Relaxed crystal structures

FeNbTe (F-43m), relaxed in r2SCAN+rVV10:
{"group": "F-43m", "cell": {"a": 5.932}, "sites": [["Nb", "4a", 0, 0, 0], ["Te", "4b", 0.5, 0.5, 0.5], ["Fe", "4c", 0.25, 0.25, 0.25]]}

CoNb8Si2Te8 (C2), relaxed in r2SCAN+rVV10:
{"group": "C2", "cell": {"a": 21.287, "b": 4.857, "c": 10.348, "beta": 118.01}, "sites": [["Co", "2a", 0, 0, 0], ["Nb", "4c", 0.0402, 0.8112, 0.75], ["Nb", "4c", 0.0506, 0.3079, 0.3455], ["Nb", "4c", 0.11, 0.3082, 0.7006], ["Nb", "4c", 0.1143, 0.8094, 0.5345], ["Si", "2b", 0, 0.0593, 0.5], ["Si", "2b", 0, 0.559, 0.5], ["Te", "4c", 0.0773, 0.3244, 0.9357], ["Te", "4c", 0.0947, 0.7942, 0.2425], ["Te", "4c", 0.1892, 0.8083, 0.8434], ["Te", "4c", 0.1964, 0.3102, 0.5604]]}

NiNb8Si2Te8 (I222), relaxed in r2SCAN+rVV10:
{"group": "I222", "cell": {"a": 10.129, "b": 18.794, "c": 4.868}, "sites": [["Si", "2a", 0, 0, 0], ["Si", "2c", 0, 0, 0.5], ["Ni", "2b", 0.5, 0, 0], ["Nb", "8k", 0.2137, 0.9543, 0.2462], ["Nb", "8k", 0.0865, 0.1122, 0.2502], ["Te", "8k", 0.3615, 0.0852, 0.2655], ["Te", "8k", 0.8519, 0.1929, 0.2515]]}

NiGa2Nb8Te8 (I222), relaxed in r2SCAN+rVV10:
{"group": "I222", "cell": {"a": 10.146, "b": 18.753, "c": 4.897}, "sites": [["Ga", "2a", 0, 0, 0], ["Ga", "2c", 0, 0, 0.5], ["Ni", "2b", 0.5, 0, 0], ["Nb", "8k", 0.2221, 0.9544, 0.2472], ["Nb", "8k", 0.0902, 0.1159, 0.2491], ["Te", "8k", 0.364, 0.0867, 0.2655], ["Te", "8k", 0.8519, 0.1926, 0.2524]]}

CoNb4SiTe4 (Ibam), relaxed in r2SCAN+rVV10:
{"group": "Ibam", "cell": {"a": 10.021, "b": 19.018, "c": 4.897}, "sites": [["Si", "4a", 0, 0, 0.25], ["Co", "4b", 0.5, 0, 0.25], ["Nb", "8j", 0.2171, 0.9571, 0], ["Nb", "8j", 0.0863, 0.1095, 0], ["Te", "8j", 0.3646, 0.0945, 0], ["Te", "8j", 0.8497, 0.1894, 0]]}

CoNb4SiTe2Se2 (Ibam), relaxed in r2SCAN+rVV10:
{"group": "Ibam", "cell": {"a": 9.519, "b": 19.418, "c": 4.857}, "sites": [["Si", "4a", 0, 0, 0.25], ["Co", "4b", 0.5, 0, 0.25], ["Nb", "8j", 0.2271, 0.9576, 0], ["Nb", "8j", 0.0919, 0.1076, 0], ["Se", "8j", 0.3641, 0.0828, 0], ["Te", "8j", 0.8391, 0.1854, 0]]}

CoGaNb4Te4 (Ibam), relaxed in r2SCAN+rVV10:
{"group": "Ibam", "cell": {"a": 10.161, "b": 18.938, "c": 4.9}, "sites": [["Ga", "4a", 0, 0, 0.25], ["Co", "4b", 0.5, 0, 0.25], ["Nb", "8j", 0.2242, 0.9566, 0], ["Nb", "8j", 0.0908, 0.1134, 0], ["Te", "8j", 0.3647, 0.095, 0], ["Te", "8j", 0.8522, 0.1893, 0]]}

CoNb4SiTe4 (Ibam), relaxed in optB88-vdW:
{"group": "Ibam", "cell": {"a": 9.686, "b": 19.199, "c": 5.017}, "sites": [["Si", "4a", 0, 0, 0.25], ["Co", "4b", 0.5, 0, 0.25], ["Nb", "8j", 0.228, 0.9595, 0], ["Nb", "8j", 0.0879, 0.1083, 0], ["Te", "8j", 0.3759, 0.0948, 0], ["Te", "8j", 0.8419, 0.1873, 0]]}

CoNb8Si2Te8 (Pccm), relaxed in r2SCAN+rVV10:
{"group": "Pccm", "cell": {"a": 10.252, "b": 18.812, "c": 4.863}, "sites": [["Si", "2e", 0, 0, 0.25], ["Si", "2h", 0.5, 0.5, 0.25], ["Co", "2f", 0.5, 0, 0.25], ["Nb", "4q", 0.2129, 0.9562, 0], ["Nb", "4q", 0.0857, 0.1109, 0], ["Te", "4q", 0.3606, 0.0938, 0], ["Te", "4q", 0.8538, 0.1916, 0], ["Nb", "4q", 0.708, 0.5469, 0], ["Nb", "4q", 0.5855, 0.387, 0], ["Te", "4q", 0.8546, 0.419, 0], ["Te", "4q", 0.3534, 0.3062, 0]]}

MnNb4Te4 (Ibam), relaxed in r2SCAN+rVV10:
{"group": "Ibam", "cell": {"a": 10.625, "b": 18.428, "c": 4.848}, "sites": [["Mn", "4a", 0, 0, 0.25], ["Nb", "8j", 0.2056, 0.9511, 0], ["Nb", "8j", 0.0852, 0.1174, 0], ["Te", "8j", 0.3459, 0.0825, 0], ["Te", "8j", 0.859, 0.1981, 0]]}

FeNb4Te4 (Ibam), relaxed in r2SCAN+rVV10:
{"group": "Ibam", "cell": {"a": 10.656, "b": 18.362, "c": 4.805}, "sites": [["Fe", "4a", 0, 0, 0.25], ["Nb", "8j", 0.2044, 0.9512, 0], ["Nb", "8j", 0.0849, 0.1172, 0], ["Te", "8j", 0.3455, 0.0831, 0], ["Te", "8j", 0.8595, 0.1988, 0]]}
